Relaxed crystal structures

Tl4TeO5 (I4/m), relaxed in r2SCAN+rVV10:
{"group": "I4/m", "cell": {"a": 9.502, "c": 3.963}, "sites": [["Tl", "8h", 0.202, 0.4191, 0], ["Te", "2a", 0, 0, 0], ["O", "2b", 0, 0, 0.5], ["O", "8h", 0.1393, 0.1461, 0]]}

BaTeO3 (R3c), relaxed in r2SCAN+rVV10:
{"group": "R3c", "cell": {"a": 6.474, "c": 14.267}, "sites": [["Ba", "6a", 0, 0, 0.245], ["Te", "6a", 0, 0, 0.0005], ["O", "18b", 0.225, 0.2684, 0.5698]]}

SrTeO3 (R3c), relaxed in r2SCAN+rVV10:
{"group": "R3c", "cell": {"a": 6.349, "c": 13.757}, "sites": [["Sr", "6a", 0, 0, 0.24], ["Te", "6a", 0, 0, 0.004], ["O", "18b", 0.2437, 0.2573, 0.579]]}

KTeO3 (R3), relaxed in r2SCAN+rVV10:
{"group": "R3", "cell": {"a": 5.598, "c": 17.789}, "sites": [["K", "3a", 0, 0, 0.36], ["K", "3a", 0, 0, 0.6384], ["Te", "3a", 0, 0, 0.1581], ["Te", "3a", 0, 0, 0.8326], ["O", "9b", 0.2713, -0.0175, 0.2181], ["O", "9b", 0.3294, 0.2367, 0.0947]]}

CsTeO3 (R3m), relaxed in r2SCAN+rVV10:
{"group": "R3m", "cell": {"a": 6.17, "c": 15.713}, "sites": [["Cs", "3a", 0, 0, 0.25], ["Cs", "3a", 0, 0, 0.7428], ["Te", "3a", 0, 0, 0.0194], ["Te", "3a", 0, 0, 0.5035], ["O", "9b", 0.1536, 0.3072, 0.5555], ["O", "9b", 0.8262, 0.6524, 0.407]]}
